Relaxed structures: P63/mcm Y5Si3(10-10) on P4/mmm TiAlN2(001) [rock salt (100)]

2 cells of Y5Si3(10-10) on 12 of TiAlN2(001), with [1-210] along [1-10]; the film is strained by −2.0% and −2.8% in the plane and +1.2% along its normal. The learned potential PET-MAD placed the film on the substrate, for up to three pairs of terminations. DFT then relaxed up to 6 Å on each side of the interface, with the rest of the substrate held and the rest of the film rigid, and the same atoms of each slab alone.

The interface (36 Al, 72 N, 24 Si, 36 Ti and 40 Y atoms), relaxed in r2SCAN+rVV10:
208
Lattice="-5.8468 5.8468 0 -8.7701 -8.7701 0 0 0 40.32" pbc="T T F"
N -7.313 -7.308 7.208
N -10.236 -4.385 7.208
N -7.313 -4.385 7.208
N -4.39 -4.385 7.208
N -10.236 -1.461 7.208
N -7.313 -1.461 7.208
N -4.39 -1.461 7.208
N -1.466 -1.461 7.208
N -7.313 1.462 7.208
N -4.39 1.462 7.208
N -1.466 1.462 7.208
N -4.39 4.385 7.208
Al -8.77 -8.768 7.295
Al -11.694 -5.844 7.295
Al -8.77 -5.844 7.295
Al -5.847 -5.844 7.295
Al -11.694 -2.921 7.295
Al -8.771 -2.921 7.295
Al -5.847 -2.921 7.295
Al -2.924 -2.921 7.295
Al -8.77 0.003 7.295
Al -5.847 0.002 7.295
Al -2.924 0.002 7.295
Al -5.847 2.926 7.295
Ti -7.309 -7.308 9.367
N -8.771 -5.847 9.373
N -5.847 -5.847 9.373
Ti -10.232 -4.385 9.367
Ti -7.309 -4.385 9.367
Ti -4.386 -4.385 9.367
N -11.694 -2.924 9.373
N -8.771 -2.924 9.373
N -5.847 -2.924 9.373
N -2.924 -2.924 9.373
Ti -10.232 -1.462 9.367
Ti -7.309 -1.462 9.367
Ti -4.386 -1.462 9.367
Ti -1.462 -1.462 9.367
N -8.771 0 9.373
N -5.847 0 9.373
N -2.924 0 9.373
N -0.001 0 9.373
Ti -7.309 1.462 9.367
Ti -4.386 1.462 9.367
Ti -1.462 1.462 9.367
N -5.847 2.923 9.373
N -2.924 2.923 9.373
Ti -4.386 4.385 9.367
N -7.308 -7.308 11.451
Al -8.77 -5.847 11.451
Al -5.847 -5.847 11.451
N -10.232 -4.385 11.451
N -7.308 -4.385 11.451
N -4.385 -4.385 11.451
Al -11.694 -2.923 11.451
Al -8.77 -2.923 11.451
Al -5.847 -2.923 11.451
Al -2.923 -2.923 11.451
N -10.232 -1.462 11.451
N -7.308 -1.462 11.451
N -4.385 -1.462 11.451
N -1.462 -1.462 11.451
Al -8.77 0 11.451
Al -5.847 0 11.451
Al -2.923 0 11.451
Al 0 0 11.451
N -7.308 1.462 11.451
N -4.385 1.462 11.451
N -1.462 1.462 11.451
Al -5.847 2.923 11.451
Al -2.923 2.923 11.451
N -4.385 4.385 11.451
N -8.769 -5.851 13.538
N -11.692 -2.928 13.513
N -8.761 -2.924 13.537
N -5.839 -2.918 13.52
N -2.923 -2.919 13.545
N -11.687 0 13.514
N -8.766 0.004 13.536
N -5.848 0.002 13.52
N -2.933 0 13.523
N -0.002 -0.003 13.523
N -5.852 2.924 13.542
N -2.931 2.916 13.539
Ti -10.243 -4.38 13.553
Ti -7.281 -4.389 13.551
Ti -4.388 -4.373 13.556
Ti -13.143 -1.475 13.554
Ti -10.235 -1.455 13.558
Ti -7.29 -1.457 13.559
Ti -4.384 -1.454 13.563
Ti -1.472 -1.451 13.569
Ti -1.472 1.441 13.561
Ti -7.306 1.463 13.561
Ti -4.394 1.452 13.56
Ti -4.392 4.381 13.56
Al -8.753 -5.862 15.584
N -10.252 -4.379 15.596
N -7.266 -4.406 15.613
N -4.388 -4.37 15.643
Al -8.728 -2.919 15.628
N -13.128 -1.499 15.611
N -10.237 -1.455 15.607
N -7.28 -1.459 15.637
N -1.477 -1.428 15.644
N -1.473 1.427 15.636
N -7.297 1.457 15.629
N -4.398 4.391 15.64
Al -11.699 -2.923 15.7
Al -5.834 -2.928 15.737
Al -2.952 -2.909 15.739
N -4.387 -1.443 15.677
Al -11.662 0.015 15.729
Al -8.772 0.022 15.664
Al -2.959 0.026 15.75
N -4.405 1.441 15.663
Al -5.853 2.909 15.711
Al -2.951 2.911 15.673
Al -5.839 5.832 15.707
Al -5.841 -0.021 15.764
N -8.759 -5.852 17.465
N -8.757 -2.981 17.54
N -11.668 -5.826 17.601
N -8.784 0.023 17.581
Ti -10.191 -4.395 17.684
N -5.883 -2.951 17.695
N -14.588 -2.918 17.742
N -11.643 -2.92 17.727
N -11.673 -0.046 17.738
N -8.74 2.949 17.716
N -5.92 2.931 17.659
Ti -7.358 -7.296 17.761
Ti -10.132 -1.466 17.776
Ti -1.462 -1.366 17.782
N -5.893 -0.009 17.849
N -2.946 0.065 17.821
Ti -7.366 1.42 17.797
Ti -10.221 -7.242 17.861
Ti -7.327 -4.441 17.87
Ti -7.348 -1.521 17.915
Ti -4.366 4.308 17.925
Ti -4.426 -4.325 18.011
Ti -4.388 -1.423 17.995
Ti -4.422 1.519 17.977
Si -8.634 -6.071 19.988
Si -8.844 -1.707 20.199
Y -11.71 -1.003 20.335
Si -4.4 2.836 20.258
Si -4.425 -2.169 20.38
Y -7.356 3.134 20.41
Y -14.204 -3.091 20.465
Y -6.248 -0.033 20.792
Y -2.837 0.447 20.784
Y -9.484 0.978 21.063
Y -10.719 -4.507 21.168
Y -6.96 -3.626 21.153
Y -8.485 -6.548 23.009
Si -12.224 -2.816 22.965
Y -9.204 -1.653 23.026
Si -1.131 -0.9 22.952
Y -4.783 2.866 23.026
Si -5.559 -5.378 23.063
Y -4.097 -2.125 23.092
Si -7.675 1.642 23.063
Y -10.668 -4.423 24.819
Y -6.287 -0.066 24.796
Y -2.6 0.732 24.77
Y -7.011 -3.692 24.85
Y -13.951 -3.327 25.482
Y -11.756 -1.135 25.485
Y -9.566 1.058 25.482
Y -7.371 3.25 25.485
Si -8.785 -6.304 25.908
Si -4.4 -1.919 25.908
Si -8.882 -1.812 25.909
Si -4.497 2.574 25.909
Si -5.963 -4.738 27.507
Si -11.705 -3.379 27.508
Si -1.578 -0.353 27.507
Si -7.32 1.006 27.508
Y -11.027 -6.251 27.935
Y -8.835 -4.059 27.93
Y -6.642 -1.866 27.935
Y -4.45 0.327 27.93
Y -7.724 -7.364 28.591
Y -3.339 -2.979 28.591
Y -9.947 -0.754 28.592
Y -5.562 3.631 28.592
Si -9.271 -5.813 30.409
Y -6.233 -4.473 30.371
Y -11.439 -3.648 30.372
Si -8.398 -2.303 30.408
Si -4.886 -1.428 30.409
Y -1.848 -0.088 30.371
Y -7.053 0.737 30.372
Si -4.013 2.082 30.408
Y -7.707 -7.389 32.365
Y -3.322 -3.004 32.365
Y -9.97 -0.74 32.373
Y -5.585 3.645 32.373
Y -11.026 -6.251 32.81
Y -8.834 -4.056 32.805
Y -6.641 -1.866 32.81
Y -4.449 0.329 32.805
Si -6.05 -4.647 33.183
Si -11.615 -3.469 33.188
Si -1.665 -0.262 33.183
Si -7.23 0.916 33.188

The strained slab of P63/mcm Y5Si3(10-10) alone (24 Si and 40 Y atoms), relaxed in r2SCAN+rVV10:
64
Lattice="-5.8468 5.8468 0 -8.7701 -8.7701 0 0 0 26.88" pbc="T T F"
Si -8.644 -6.556 6.946
Si -4.259 -2.171 6.946
Si -8.941 -1.877 6.947
Si -4.559 2.506 6.947
Y -13.878 -3.481 7.357
Y -11.711 -1.263 7.375
Y -9.494 0.905 7.361
Y -7.327 3.123 7.38
Y -10.559 -4.573 7.778
Y -6.957 -3.791 7.775
Y -6.174 -0.188 7.777
Y -2.572 0.595 7.775
Y -8.471 -6.695 9.753
Si -5.389 -5.38 9.761
Si -12.154 -3.008 9.761
Y -4.087 -2.309 9.754
Y -9.077 -1.701 9.754
Si -1.002 -0.994 9.761
Si -7.77 1.376 9.762
Y -4.691 2.685 9.754
Y -10.595 -4.571 11.539
Y -6.955 -3.825 11.538
Y -6.21 -0.186 11.539
Y -2.57 0.56 11.538
Y -13.891 -3.465 12.216
Y -11.696 -1.274 12.219
Y -9.506 0.92 12.216
Y -7.311 3.112 12.219
Si -8.725 -6.443 12.641
Si -4.34 -2.058 12.641
Si -8.822 -1.95 12.643
Si -4.437 2.435 12.643
Si -5.903 -4.877 14.241
Si -11.646 -3.517 14.242
Si -1.518 -0.492 14.241
Si -7.261 0.868 14.242
Y -10.967 -6.39 14.668
Y -8.776 -4.197 14.664
Y -6.582 -2.005 14.668
Y -4.391 0.188 14.664
Y -7.665 -7.503 15.325
Y -3.279 -3.118 15.325
Y -9.887 -0.893 15.325
Y -5.502 3.493 15.325
Si -9.211 -5.952 17.143
Y -6.173 -4.612 17.105
Y -11.379 -3.787 17.106
Si -8.338 -2.441 17.142
Si -4.826 -1.567 17.143
Y -1.788 -0.227 17.105
Y -6.994 0.599 17.106
Si -3.953 1.944 17.142
Y -7.647 -7.528 19.099
Y -3.262 -3.143 19.099
Y -9.91 -0.878 19.107
Y -5.525 3.507 19.107
Y -10.967 -6.389 19.543
Y -8.774 -4.195 19.539
Y -6.581 -2.004 19.543
Y -4.389 0.19 19.539
Si -5.99 -4.785 19.917
Si -11.555 -3.608 19.922
Si -1.605 -0.4 19.917
Si -7.17 0.777 19.922

The interface (36 Al, 72 N, 24 Si, 36 Ti and 40 Y atoms), relaxed in r2SCAN+rVV10:
208
Lattice="-5.8468 5.8468 0 -8.7701 -8.7701 0 0 0 40.32" pbc="T T F"
N -7.313 -7.308 7.279
N -10.236 -4.385 7.279
N -7.313 -4.385 7.279
N -4.39 -4.385 7.279
N -10.236 -1.461 7.279
N -7.313 -1.461 7.279
N -4.39 -1.461 7.279
N -1.466 -1.461 7.279
N -7.313 1.462 7.279
N -4.39 1.462 7.279
N -1.466 1.462 7.279
N -4.39 4.385 7.279
Al -8.77 -8.768 7.366
Al -11.694 -5.844 7.366
Al -8.77 -5.844 7.366
Al -5.847 -5.844 7.366
Al -11.694 -2.921 7.366
Al -8.771 -2.921 7.366
Al -5.847 -2.921 7.366
Al -2.924 -2.921 7.366
Al -8.77 0.003 7.366
Al -5.847 0.002 7.366
Al -2.924 0.002 7.366
Al -5.847 2.926 7.366
Ti -7.309 -7.308 9.438
N -8.771 -5.847 9.444
N -5.847 -5.847 9.444
Ti -10.232 -4.385 9.438
Ti -7.309 -4.385 9.438
Ti -4.386 -4.385 9.438
N -11.694 -2.924 9.444
N -8.771 -2.924 9.444
N -5.847 -2.924 9.444
N -2.924 -2.924 9.444
Ti -10.232 -1.462 9.438
Ti -7.309 -1.462 9.438
Ti -4.386 -1.462 9.438
Ti -1.462 -1.462 9.438
N -8.771 0 9.444
N -5.847 0 9.444
N -2.924 0 9.444
N -0.001 0 9.444
Ti -7.309 1.462 9.438
Ti -4.386 1.462 9.438
Ti -1.462 1.462 9.438
N -5.847 2.923 9.444
N -2.924 2.923 9.444
Ti -4.386 4.385 9.438
N -7.308 -7.308 11.522
Al -8.77 -5.847 11.522
Al -5.847 -5.847 11.522
N -10.232 -4.385 11.522
N -7.308 -4.385 11.522
N -4.385 -4.385 11.522
Al -11.694 -2.923 11.522
Al -8.77 -2.923 11.522
Al -5.847 -2.923 11.522
Al -2.923 -2.923 11.522
N -10.232 -1.462 11.522
N -7.308 -1.462 11.522
N -4.385 -1.462 11.522
N -1.462 -1.462 11.522
Al -8.77 0 11.522
Al -5.847 0 11.522
Al -2.923 0 11.522
Al 0 0 11.522
N -7.308 1.462 11.522
N -4.385 1.462 11.522
N -1.462 1.462 11.522
Al -5.847 2.923 11.522
Al -2.923 2.923 11.522
N -4.385 4.385 11.522
N -8.762 -5.855 13.61
Ti -10.232 -4.383 13.617
Ti -7.283 -4.382 13.628
Ti -4.392 -4.369 13.624
N -11.686 -2.93 13.59
N -8.757 -2.92 13.614
N -5.84 -2.915 13.589
N -2.931 -2.916 13.612
Ti -13.134 -1.479 13.608
Ti -10.226 -1.456 13.62
Ti -7.296 -1.456 13.632
Ti -4.387 -1.46 13.619
Ti -1.481 -1.449 13.629
N -11.683 -0.003 13.602
N -8.772 0.005 13.618
N -5.852 0.006 13.608
N -2.937 0 13.591
Ti -1.473 1.445 13.628
Ti -7.321 1.471 13.633
Ti -4.393 1.454 13.629
N -5.857 2.928 13.616
N -2.931 2.916 13.615
Ti -4.392 4.381 13.628
N -5.847 5.844 13.604
Al -8.733 -5.896 15.641
N -10.222 -4.38 15.646
N -7.25 -4.392 15.683
N -4.399 -4.37 15.744
Al -8.753 -2.883 15.718
N -13.113 -1.504 15.693
N -10.227 -1.463 15.722
N -7.279 -1.46 15.707
N -4.393 -1.452 15.749
N -1.486 -1.425 15.719
N -1.472 1.43 15.699
N -7.331 1.487 15.698
N -4.409 1.451 15.723
Al -5.889 2.937 15.747
Al -2.961 2.9 15.73
N -4.391 4.389 15.715
Al -11.683 -2.92 15.757
Al -5.798 -2.909 15.836
Al -2.973 -2.871 15.828
Al -11.647 -0.033 15.78
Al -8.805 0.041 15.75
Al -5.826 -0.013 15.808
Al -2.969 -0.005 15.834
Al -5.835 5.836 15.755
N -8.73 -5.88 17.552
Ti -10.174 -4.42 17.641
N -11.681 -5.84 17.728
Ti -7.335 -4.5 17.73
N -8.73 -2.963 17.731
N -8.789 0.019 17.712
N -5.915 2.964 17.724
Ti -10.157 -7.233 17.819
N -11.614 -3 17.759
N -14.584 -2.904 17.819
N -5.882 -2.932 17.837
Ti -7.355 -1.416 17.795
N -5.906 0.038 17.825
N -2.964 0.077 17.833
Ti -7.402 1.521 17.823
N -2.936 -2.861 17.893
Ti -13.112 -1.524 17.893
Ti -1.483 -1.335 17.886
N -11.691 -0.069 17.857
Ti -4.471 1.524 17.893
Ti -4.415 4.338 17.897
Ti -4.438 -4.392 18.031
Ti -10.174 -1.474 18.02
Ti -4.419 -1.452 18.278
Y -11.097 -3.824 20.243
Y -6.775 -3.113 20.21
Y -6.271 0.242 20.29
Y -2.859 0.701 20.275
Y -7.493 3.329 20.531
Y -14.293 -2.899 20.568
Y -11.933 -0.499 20.562
Si -9.029 -5.864 20.656
Si -4.579 2.909 20.93
Si -9.088 -1.596 20.991
Si -4.43 -1.634 21.123
Y -9.503 1.205 21.089
Si -6.082 -4.399 22.817
Si -11.865 -3.007 22.823
Si -1.664 -0.046 22.822
Si -7.324 1.403 22.878
Y -11.13 -5.931 23.101
Y -8.918 -3.78 23.057
Y -6.809 -1.495 23.244
Y -4.543 0.658 23.304
Y -7.896 -7.02 23.819
Y -5.634 3.94 23.778
Y -3.431 -2.606 23.854
Y -10.127 -0.517 23.864
Si -9.42 -5.443 25.669
Y -6.357 -4.135 25.669
Y -11.548 -3.324 25.669
Si -8.484 -2.013 25.669
Si -5.035 -1.058 25.669
Y -1.972 0.25 25.669
Y -7.163 1.061 25.669
Si -4.099 2.373 25.669
Y -7.844 -7.037 27.473
Y -3.459 -2.651 27.473
Y -10.063 -0.425 27.474
Y -5.678 3.96 27.474
Y -11.146 -5.922 28.14
Y -8.951 -3.73 28.143
Y -6.761 -1.537 28.14
Y -4.566 0.655 28.143
Si -6.084 -4.405 28.541
Si -11.819 -3.056 28.541
Si -1.699 -0.02 28.541
Si -7.434 1.329 28.541
Si -8.902 -5.97 30.253
Si -4.517 -1.585 30.253
Si -8.996 -1.491 30.256
Si -4.611 2.894 30.256
Y -14.068 -2.999 30.544
Y -11.872 -0.81 30.547
Y -9.683 1.385 30.544
Y -7.487 3.575 30.547
Y -10.765 -4.108 31.219
Y -7.136 -3.354 31.218
Y -6.38 0.277 31.219
Y -2.751 1.031 31.218
Si -5.646 -4.848 32.936
Si -12.262 -2.622 32.938
Si -1.261 -0.463 32.936
Si -7.877 1.763 32.938
Y -8.391 -6.486 33.119
Y -4.006 -2.101 33.119
Y -9.512 -0.973 33.121
Y -5.127 3.412 33.121

The strained slab of P63/mcm Y5Si3(10-10) alone (24 Si and 40 Y atoms), relaxed in r2SCAN+rVV10:
64
Lattice="-5.8468 5.8468 0 -8.7701 -8.7701 0 0 0 25.92" pbc="T T F"
Y -10.886 -3.748 6.505
Y -7.153 -3.094 6.505
Y -6.501 0.637 6.505
Y -2.768 1.291 6.505
Y -14.137 -2.695 7.088
Y -11.95 -0.499 7.089
Y -9.752 1.69 7.088
Y -7.564 3.886 7.089
Si -9.003 -5.64 7.359
Si -4.618 -1.255 7.359
Si -9.045 -1.212 7.355
Si -4.66 3.173 7.355
Si -6.143 -4.11 9.079
Si -11.902 -2.737 9.077
Si -1.758 0.275 9.079
Si -7.517 1.648 9.077
Y -11.215 -5.616 9.489
Y -9.022 -3.423 9.484
Y -6.83 -1.231 9.489
Y -4.637 0.962 9.484
Y -7.921 -6.721 10.157
Y -3.536 -2.336 10.157
Y -10.127 -0.128 10.156
Y -5.742 4.257 10.156
Si -9.491 -5.138 11.958
Y -6.429 -3.83 11.957
Y -11.62 -3.019 11.957
Si -8.555 -1.707 11.957
Si -5.106 -0.753 11.958
Y -2.044 0.555 11.957
Y -7.235 1.366 11.957
Si -4.17 2.678 11.957
Y -7.916 -6.731 13.761
Y -3.531 -2.346 13.761
Y -10.134 -0.119 13.762
Y -5.749 4.266 13.762
Y -11.217 -5.617 14.428
Y -9.023 -3.425 14.431
Y -6.832 -1.232 14.428
Y -4.638 0.96 14.431
Si -6.156 -4.099 14.83
Si -11.891 -2.751 14.829
Si -1.771 0.285 14.83
Si -7.506 1.634 14.829
Si -8.973 -5.665 16.541
Si -4.588 -1.28 16.541
Si -9.068 -1.186 16.544
Si -4.683 3.199 16.544
Y -14.14 -2.694 16.832
Y -11.943 -0.505 16.835
Y -9.755 1.691 16.832
Y -7.558 3.88 16.835
Y -10.837 -3.803 17.508
Y -7.208 -3.049 17.506
Y -6.452 0.582 17.508
Y -2.822 1.336 17.506
Si -5.718 -4.543 19.224
Si -12.334 -2.317 19.226
Si -1.333 -0.158 19.224
Si -7.949 2.068 19.226
Y -8.463 -6.181 19.407
Y -4.077 -1.796 19.407
Y -9.583 -0.668 19.409
Y -5.198 3.717 19.409

The interface (36 Al, 72 N, 24 Si, 36 Ti and 40 Y atoms), relaxed in r2SCAN+rVV10:
208
Lattice="-5.8468 5.8468 0 -8.7701 -8.7701 0 0 0 40.32" pbc="T T F"
N -7.313 -7.308 7.23
N -10.236 -4.385 7.23
N -7.313 -4.385 7.23
N -4.39 -4.385 7.23
N -10.236 -1.461 7.23
N -7.313 -1.461 7.23
N -4.39 -1.461 7.23
N -1.466 -1.461 7.23
N -7.313 1.462 7.23
N -4.39 1.462 7.23
N -1.466 1.462 7.23
N -4.39 4.385 7.23
Al -8.77 -8.768 7.317
Al -11.694 -5.844 7.317
Al -8.77 -5.844 7.317
Al -5.847 -5.844 7.317
Al -11.694 -2.921 7.317
Al -8.771 -2.921 7.317
Al -5.847 -2.921 7.317
Al -2.924 -2.921 7.317
Al -8.77 0.003 7.317
Al -5.847 0.002 7.317
Al -2.924 0.002 7.317
Al -5.847 2.926 7.317
Ti -7.309 -7.308 9.389
N -8.771 -5.847 9.395
N -5.847 -5.847 9.395
Ti -10.232 -4.385 9.389
Ti -7.309 -4.385 9.389
Ti -4.386 -4.385 9.389
N -11.694 -2.924 9.395
N -8.771 -2.924 9.395
N -5.847 -2.924 9.395
N -2.924 -2.924 9.395
Ti -10.232 -1.462 9.389
Ti -7.309 -1.462 9.389
Ti -4.386 -1.462 9.389
Ti -1.462 -1.462 9.389
N -8.771 0 9.395
N -5.847 0 9.395
N -2.924 0 9.395
N -0.001 0 9.395
Ti -7.309 1.462 9.389
Ti -4.386 1.462 9.389
Ti -1.462 1.462 9.389
N -5.847 2.923 9.395
N -2.924 2.923 9.395
Ti -4.386 4.385 9.389
N -7.308 -7.308 11.473
Al -8.77 -5.847 11.473
Al -5.847 -5.847 11.473
N -10.232 -4.385 11.473
N -7.308 -4.385 11.473
N -4.385 -4.385 11.473
Al -11.694 -2.923 11.473
Al -8.77 -2.923 11.473
Al -5.847 -2.923 11.473
Al -2.923 -2.923 11.473
N -10.232 -1.462 11.473
N -7.308 -1.462 11.473
N -4.385 -1.462 11.473
N -1.462 -1.462 11.473
Al -8.77 0 11.473
Al -5.847 0 11.473
Al -2.923 0 11.473
Al 0 0 11.473
N -7.308 1.462 11.473
N -4.385 1.462 11.473
N -1.462 1.462 11.473
Al -5.847 2.923 11.473
Al -2.923 2.923 11.473
N -4.385 4.385 11.473
N -11.697 -2.926 13.531
N -8.77 -2.923 13.546
N -5.843 -2.921 13.531
N -2.925 -0.004 13.549
N -5.845 2.927 13.549
N -8.77 -5.844 13.57
N -5.847 -5.847 13.558
Ti -10.243 -4.372 13.588
Ti -7.314 -4.366 13.579
Ti -4.394 -4.372 13.575
N -2.923 -2.921 13.559
Ti -13.146 -1.475 13.575
Ti -10.227 -1.48 13.579
Ti -7.297 -1.475 13.588
Ti -4.389 -1.456 13.571
Ti -1.462 -1.462 13.574
N -8.77 -0.003 13.57
N -5.845 -0.002 13.554
Ti -7.299 1.46 13.579
Ti -4.385 1.462 13.59
Ti -1.471 1.464 13.579
N -2.925 2.925 13.554
Ti -4.381 4.38 13.571
N -5.847 5.845 13.559
Al -5.847 -5.847 15.643
N -4.4 -4.365 15.637
N -13.14 -1.482 15.637
N -7.277 1.461 15.615
N -1.493 1.463 15.615
Al -11.727 -5.806 15.714
Al -8.742 -5.821 15.662
N -10.26 -4.364 15.675
N -7.317 -4.354 15.653
Al -8.771 -2.923 15.746
Al -2.961 -2.875 15.683
N -10.223 -1.492 15.653
N -7.281 -1.483 15.675
N -4.391 -1.45 15.682
N -1.462 -1.462 15.66
Al -8.798 -0.025 15.662
Al -5.814 -0.04 15.713
Al -2.918 -0.044 15.746
N -4.385 1.462 15.664
Al -5.852 2.968 15.746
N -4.379 4.374 15.682
Al -5.809 5.798 15.683
Al -11.704 -2.922 15.799
Al -5.836 -2.924 15.798
N -5.847 -5.847 17.518
N -8.761 -8.751 17.592
Ti -10.168 -7.296 17.596
N -8.795 -5.85 17.629
N -8.745 0.004 17.629
Ti -7.372 1.449 17.597
N -8.779 2.904 17.593
N -8.77 -2.923 17.728
N -5.851 0.012 17.715
N -2.919 2.911 17.716
N -11.694 -2.914 17.849
N -5.846 -2.932 17.849
N -2.889 0.047 17.795
Ti -4.385 1.462 17.784
N -5.881 2.877 17.795
Ti -7.306 -7.269 17.887
Ti -7.325 -4.457 17.865
Ti -10.238 -4.406 17.875
Ti -10.215 -1.389 17.865
Ti -7.303 -1.441 17.874
Ti -10.234 1.423 17.886
Ti -1.462 -1.461 18.075
Ti -4.326 -1.444 18.055
Ti -4.444 4.368 18.056
Si -7.063 -5.944 20.283
Y -5.956 -3.173 20.319
Y -11.583 -2.672 20.319
Si -10.477 0.099 20.283
Y -2.371 0.756 20.267
Y -6.398 2.173 20.267
Si -3.144 -2.035 20.42
Si -5.625 4.963 20.42
Y -9.091 -4.751 22.051
Y -8.449 -1.092 22.052
Y -4.813 -0.445 22.137
Y -3.957 3.372 22.137
Y -8.113 -7.95 22.737
Y -9.425 2.107 22.737
Y -1.461 -1.459 22.867
Y -5.846 -5.845 22.964
Si -10.998 -2.922 23.149
Si -6.54 -2.92 23.148
Si -2.173 1.421 23.152
Si -6.595 1.508 23.152
Si -8.128 -5.798 24.798
Si -3.733 -1.444 24.802
Si -9.412 -0.045 24.798
Si -5.037 4.37 24.802
Y -10.962 -5.114 25.217
Y -8.769 -2.922 25.222
Y -6.577 -0.729 25.217
Y -4.384 1.464 25.222
Y -5.466 -4.034 25.887
Y -12.071 -1.809 25.887
Y -1.081 0.352 25.887
Y -7.686 2.576 25.887
Y -8.366 -5.518 27.691
Si -10.492 -3.396 27.691
Si -7.043 -2.441 27.691
Y -3.981 -1.133 27.691
Y -9.172 -0.323 27.691
Si -6.107 0.989 27.691
Si -2.658 1.944 27.691
Y -4.787 4.062 27.691
Y -5.471 -4.03 29.478
Y -12.068 -1.813 29.479
Y -1.086 0.355 29.478
Y -7.683 2.572 29.479
Y -8.768 -2.918 30.146
Y -4.383 1.467 30.146
Y -10.955 -5.112 30.152
Y -6.57 -0.727 30.152
Si -8.079 -5.794 30.578
Si -3.694 -1.409 30.578
Si -9.451 -0.042 30.58
Si -5.066 4.343 30.58
Si -6.548 -2.953 32.266
Si -10.989 -2.895 32.273
Si -2.163 1.432 32.266
Si -6.604 1.49 32.273
Y -8.04 -8.032 32.545
Y -3.655 -3.647 32.545
Y -11.687 -0.001 32.545
Y -7.301 4.384 32.545
Y -9.092 -4.772 33.138
Y -8.427 -1.056 33.135
Y -4.707 -0.387 33.138
Y -4.042 3.329 33.135

The strained slab of P63/mcm Y5Si3(10-10) alone (24 Si and 40 Y atoms), relaxed in r2SCAN+rVV10:
64
Lattice="-5.8468 5.8468 0 -8.7701 -8.7701 0 0 0 25.92" pbc="T T F"
Y -6.237 -3.455 6.511
Y -11.726 -2.666 6.466
Y -1.425 1.205 6.466
Y -6.914 1.994 6.511
Si -7.578 -6.268 6.738
Si -3.488 -2.433 6.744
Si -9.662 0.973 6.743
Si -5.573 4.808 6.738
Y -8.389 -1.008 8.332
Y -4.763 -0.453 8.332
Y -9.123 -4.687 8.382
Y -4.028 3.226 8.381
Y -1.49 -1.471 9.001
Y -11.663 0.011 9.002
Y -13.883 -2.193 9.157
Si -6.584 -2.947 9.372
Si -11.015 -2.849 9.358
Si -2.135 1.389 9.358
Si -6.566 1.487 9.372
Y -9.498 2.193 9.355
Si -8.07 -5.766 11.071
Si -3.676 -1.346 11.084
Si -9.476 -0.115 11.084
Si -5.083 4.304 11.071
Y -10.961 -5.115 11.483
Y -8.768 -2.923 11.488
Y -6.576 -0.73 11.483
Y -4.383 1.462 11.488
Y -5.465 -4.035 12.152
Y -12.07 -1.81 12.153
Y -1.081 0.35 12.152
Y -7.685 2.575 12.153
Y -8.365 -5.519 13.957
Si -10.491 -3.397 13.957
Si -7.042 -2.442 13.957
Y -3.98 -1.135 13.957
Y -9.171 -0.324 13.956
Si -6.106 0.988 13.957
Si -2.657 1.943 13.957
Y -4.786 4.061 13.956
Y -5.47 -4.031 15.744
Y -12.067 -1.815 15.744
Y -1.085 0.354 15.744
Y -7.682 2.57 15.744
Y -10.954 -5.114 16.418
Y -8.767 -2.92 16.412
Y -6.569 -0.729 16.418
Y -4.382 1.465 16.412
Si -8.078 -5.795 16.843
Si -3.693 -1.41 16.843
Si -9.45 -0.043 16.846
Si -5.065 4.342 16.846
Si -6.547 -2.954 18.532
Si -10.988 -2.896 18.538
Si -2.162 1.431 18.532
Si -6.603 1.489 18.538
Y -8.039 -8.033 18.811
Y -3.654 -3.648 18.811
Y -11.685 -0.003 18.811
Y -7.3 4.383 18.811
Y -9.091 -4.773 19.403
Y -8.426 -1.057 19.401
Y -4.706 -0.388 19.403
Y -4.041 3.328 19.401
